Relaxed point defects in ZnAlGaO4 (Imma)

Each is one defect in a periodic cell, named by the atoms that it adds and removes. Nearby atoms may have rearranged, and its site needn't be the most stable one. Unless it was free, the lattice is the bulk crystal's, which may come from another functional.

One interstitial Au atom (Al12AuGa12O48Zn12, charge +3), loosely relaxed in r2SCAN:
85
Lattice="0 -5.7604 -8.2195 0 -5.7604 8.2195 -8.7525 -2.8802 -4.1098" pbc="T T T"
O -8.708 -8.775 -10.113
Zn -5.752 -7.284 -9.232
O -7.403 -10.079 -8.274
Al -8.686 -8.663 -8.221
Al -8.566 -5.94 -8.244
Al -2.894 -5.82 -8.194
O -7.372 -7.287 -8.133
O -4.142 -7.29 -8.095
Zn -5.751 -10.116 -7.183
O -8.711 -5.859 -6.369
O -8.717 -11.659 -6.288
O -8.747 -8.525 -6.318
O -2.895 -5.988 -6.282
O -2.795 -8.74 -6.194
Ga -4.421 -7.196 -6.182
Ga -1.373 -7.219 -6.175
Ga -7.271 -7.249 -6.133
O -5.801 -8.564 -5.976
O -5.832 -5.911 -5.996
Zn -8.719 -10.092 -5.153
Zn -2.893 -4.371 -5.135
Zn -8.726 -4.335 -5.129
O -7.127 -13.008 -4.196
Zn -3.262 -8.828 -4.154
O -4.478 -7.272 -4.159
O -7.079 -7.222 -4.166
O -1.226 -7.193 -4.167
Al -5.85 -11.584 -4.133
Al -5.942 -8.705 -4.077
Al -5.815 -5.767 -4.097
O -4.54 -4.346 -4.073
O -1.223 -4.297 -4.063
Al -5.845 -2.92 -4.139
O -7.144 -10.148 -4.038
O -4.641 -10.13 -3.972
O -7.106 -4.352 -4.046
Zn -8.727 -13.021 -3.1
Zn -8.717 -7.195 -3.112
Zn -2.639 -7.033 -2.889
O -5.873 -11.495 -2.186
O -5.867 -8.823 -2.18
O -5.794 -5.659 -2.217
O -5.817 -3.006 -2.24
Ga -7.295 -10.149 -2.078
Ga -7.247 -4.337 -2.063
Ga -4.376 -4.274 -2.097
Ga -1.408 -4.254 -2.071
Ga -4.449 -10.191 -1.984
Ga -1.418 -10.123 -1.963
O -8.708 -8.814 -1.977
O -2.929 -8.798 -1.999
O -2.916 -11.427 -1.873
O -8.699 -5.664 -1.88
O -2.897 -5.531 -1.935
O -2.878 -2.962 -1.939
Zn -5.842 -7.226 -1.073
O -4.207 -10.151 -0.052
O -7.546 -10.149 -0.07
Al -2.953 -5.798 -0.139
O -4.173 -4.317 -0.119
O -1.61 -4.349 -0.087
O -1.648 -10.115 -0.045
Al -8.627 -8.651 -0.015
Al -2.959 -8.701 -0.029
O -4.204 -7.288 -0.032
O -1.656 -7.267 -0.046
Al -8.612 -5.708 0.035
Al -2.875 -2.937 -0.032
O -7.451 -7.224 0.057
O -1.613 -1.505 0.1
Zn -5.859 -10.144 1.019
O -3.068 -6.028 1.632
O -2.92 -8.585 1.869
Ga -1.419 -7.35 1.875
Ga -4.449 -7.318 1.991
Ga -7.293 -7.226 2.062
O -5.881 -8.59 2.171
O -0.022 -8.582 2.249
O -5.837 -5.926 2.182
Au -2.252 -4.875 2.878
O -1.603 -6.63 3.794
O -4.58 -7.247 3.985
O -1.218 -4.079 4.303
Zn -3.021 -7.182 5.131
O -0.019 -5.682 5.97

One interstitial Au atom (Al12AuGa12O48Zn12, charge +1), loosely relaxed in r2SCAN:
85
Lattice="0 -5.7604 -8.2195 0 -5.7604 8.2195 -8.7525 -2.8802 -4.1098" pbc="T T T"
O -8.691 -8.75 -10.004
Zn -5.829 -7.188 -9.228
Al -8.696 -5.831 -8.277
O -7.424 -10.083 -8.194
Al -8.709 -11.518 -8.145
Al -8.692 -8.645 -8.139
O -7.419 -7.214 -8.121
O -4.24 -7.202 -8.113
Zn -5.781 -10.07 -7.149
O -8.739 -5.925 -6.396
O -8.729 -11.641 -6.268
O -8.69 -8.522 -6.26
O -2.869 -8.513 -6.292
O -2.869 -5.89 -6.293
Ga -7.241 -7.17 -6.124
Ga -4.353 -7.208 -6.15
O -5.798 -8.521 -5.981
Ga -1.449 -7.197 -5.994
O -5.771 -5.873 -5.991
Zn -8.734 -10.081 -5.098
Zn -2.834 -4.319 -5.136
O -7.106 -12.987 -4.163
O -4.495 -7.223 -4.155
Al -5.867 -11.507 -4.122
Al -5.816 -8.642 -4.092
O -7.054 -7.179 -4.143
O -1.232 -7.197 -4.075
Al -5.69 -5.791 -4.072
Au -8.665 -4.323 -4.13
O -7.102 -10.074 -4.031
O -4.552 -10.09 -4.037
O -1.235 -4.357 -4.034
O -6.763 -4.338 -4.005
O -4.405 -4.308 -4.005
Zn -8.723 -7.141 -3.086
Zn -2.891 -7.198 -3.045
O -5.828 -11.412 -2.21
O -5.829 -8.76 -2.192
O -5.748 -2.982 -2.17
Ga -7.29 -10.082 -2.063
Ga -4.384 -10.077 -2.058
Ga -1.458 -10.03 -2.06
O -5.748 -5.657 -2.146
Ga -4.309 -4.323 -2.054
Zn -1.051 -1.454 -2.054
Ga -1.412 -4.372 -2.043
O -2.907 -11.426 -1.933
O -2.923 -8.763 -1.89
O -2.87 -5.641 -1.877
Ga -7.159 -4.322 -1.886
O -2.852 -2.957 -1.925
O -8.694 -5.649 -1.787
Zn -5.807 -7.22 -0.994
O -7.488 -10.083 -0.092
O -4.213 -10.079 -0.066
O -1.658 -10.098 -0.066
Al -8.719 -8.574 -0.064
O -4.169 -4.319 -0.061
O -1.625 -4.299 -0.056
Al -2.993 -11.487 0.029
Al -2.909 -8.64 0.01
Al -2.883 -5.76 0.017
Al -2.965 -2.904 0.032
O -1.87 -1.427 -0.044
O -7.437 -7.191 0.085
O -4.165 -7.195 0.064
O -1.626 -7.203 0.072
Zn -5.87 -10.086 1.037
Zn -0.004 -10.143 1.023
O -2.908 -8.52 1.912
O -2.908 -5.875 1.918
Ga -4.383 -7.191 2.007
Ga -1.453 -7.204 2.042
Ga -7.287 -7.236 2.083
O -5.811 -8.525 2.196
O -0.004 -8.538 2.191
O -5.841 -5.88 2.203
O -0.007 -5.869 2.187
Zn -2.909 -4.317 3.106
O -4.606 -7.175 3.984
Al -5.742 -8.628 4.113
O -1.298 -7.203 4.081
O -1.273 -4.281 4.17
Zn -3.122 -7.19 5.045
O -0.032 -5.597 5.922

One interstitial Au atom (Al12AuGa12O48Zn12, charge +2, atomic moments summing to 0.9 μB), loosely relaxed in r2SCAN:
85
Lattice="0 -5.7604 -8.2195 0 -5.7604 8.2195 -8.7525 -2.8802 -4.1098" pbc="T T T"
O -8.708 -8.778 -10.097
Zn -5.834 -7.181 -9.211
Al -8.705 -5.806 -8.261
Al -8.724 -11.516 -8.16
O -7.445 -10.076 -8.209
Al -8.706 -8.641 -8.152
O -7.444 -7.204 -8.116
O -4.231 -7.205 -8.104
Zn -5.796 -10.069 -7.147
O -8.738 -11.637 -6.275
O -8.699 -8.516 -6.263
O -2.895 -8.526 -6.268
O -8.749 -5.89 -6.317
O -2.896 -5.879 -6.272
Ga -7.244 -7.184 -6.116
Ga -4.373 -7.211 -6.137
O -5.812 -8.526 -5.974
Ga -1.504 -7.194 -5.983
O -5.788 -5.875 -5.98
Zn -8.745 -10.079 -5.096
Zn -2.847 -4.304 -5.117
O -7.126 -12.992 -4.163
Au -8.646 -4.351 -4.195
Al -5.885 -11.501 -4.118
Al -5.824 -8.647 -4.08
O -7.067 -7.177 -4.137
O -4.5 -7.23 -4.144
O -1.238 -7.192 -4.087
Al -5.688 -5.807 -4.062
O -7.117 -10.074 -4.021
O -4.563 -10.097 -4.02
O -6.771 -4.343 -3.989
O -4.425 -4.301 -3.99
O -1.23 -4.34 -4.019
Zn -8.725 -7.198 -3.078
Zn -2.897 -7.204 -3.033
O -5.836 -11.417 -2.201
O -5.841 -8.761 -2.183
O -5.751 -2.973 -2.168
O -5.753 -5.658 -2.14
Ga -7.294 -10.082 -2.049
Ga -4.396 -10.079 -2.047
Ga -1.463 -10.016 -2.043
Ga -1.42 -4.379 -2.023
Ga -4.312 -4.323 -2.042
O -2.893 -11.448 -1.913
O -2.932 -8.771 -1.886
O -8.711 -5.613 -1.872
O -2.876 -5.638 -1.875
Ga -7.137 -4.317 -1.873
O -2.845 -2.942 -1.904
Zn -5.815 -7.228 -0.985
O -7.499 -10.082 -0.067
O -4.222 -10.083 -0.063
O -1.667 -10.102 -0.056
O -4.181 -4.321 -0.056
Al -8.724 -8.588 -0.049
Al -2.922 -8.64 0.019
Al -2.894 -5.766 0.024
O -1.63 -4.3 -0.043
O -1.847 -1.436 0.028
Al -3.002 -11.48 0.052
O -7.463 -7.19 0.082
O -4.175 -7.197 0.066
O -1.636 -7.206 0.076
Al -2.975 -2.918 0.06
Zn -5.87 -10.089 1.045
Zn -0.016 -10.084 1.017
O -2.922 -8.52 1.921
O -2.92 -5.877 1.925
Ga -4.399 -7.189 2.002
Ga -1.47 -7.205 2.048
Ga -7.29 -7.216 2.082
O -5.833 -8.525 2.198
O -0.016 -8.527 2.208
O -5.858 -5.873 2.203
O -0.02 -5.881 2.207
Zn -2.925 -4.336 3.128
O -4.633 -7.167 3.972
Al -5.754 -8.616 4.109
O -1.311 -7.205 4.103
O -1.269 -4.291 4.181
Zn -3.196 -7.197 5.062
O -0.037 -5.62 5.987
Zn -1.165 -7.197 6.135
